Crystal record: Sr2AsF (P4/mmm)

The formula and the starting structure were drawn at random, so another structure may well be more stable.

How was it computed?
VASP relaxed the cell in PBEsol, with PBE PAW potentials (F, As, Sr_sv), a 520 eV cutoff, Gaussian smearing of 0.02 eV. A copy was also relaxed with the machine-learned potential SevenNet-l3i5 and r2SCAN (GPAW).

Computing times, on virtual CPUs of a shared server
Method | k-points | One run
PBEsol (VASP) | 6×6×7 | not given
r2SCAN (GPAW) | 6×6×7 | 1.9 min on 2 CPUs
SevenNet-l3i5 | n/a | under 1 s on 1 CPU
One run is the wall time to compute the 4-atom cell from scratch, at fixed geometry with those k-points, plus any analysis of its bands, orbitals and charges, which differs between methods.

What does the calculation predict?
Band gap (eV): PBEsol gives 0.00, r2SCAN gives 0.40
Formation energy (eV/atom): PBEsol gives −2.139, SevenNet-l3i5 gives −2.159, r2SCAN gives −2.381
Volume per atom (Å³): PBEsol gives 25.47, SevenNet-l3i5 gives 26.53, r2SCAN gives 26.19
Bulk modulus (GPa): PBEsol gives 48, SevenNet-l3i5 gives 41
Highest TO phonon at Γ (cm⁻¹): PBEsol gives 238, SevenNet-l3i5 gives 212

It has no band gap in PBEsol.

What is known of its stability?
At 0 K, PBEsol finds a vibration that is very soft or unstable, though PBEsol in the program Quantum ESPRESSO finds no imaginary vibration at the zone centre.

Where are the atoms?
The crystal is tetragonal (P4/mmm). Its primitive cell in POSCAR format:
Sr2AsF
1.0
-4.9978 0 0
0 -4.9978 0
0 0 4.0789
F As Sr
1 1 2
Direct
0 0 0
0.5 0.5 0.5
0 0.5 0
0.5 0 0

Sr has 4 As at 3.23 and 2 F at 2.50 Å.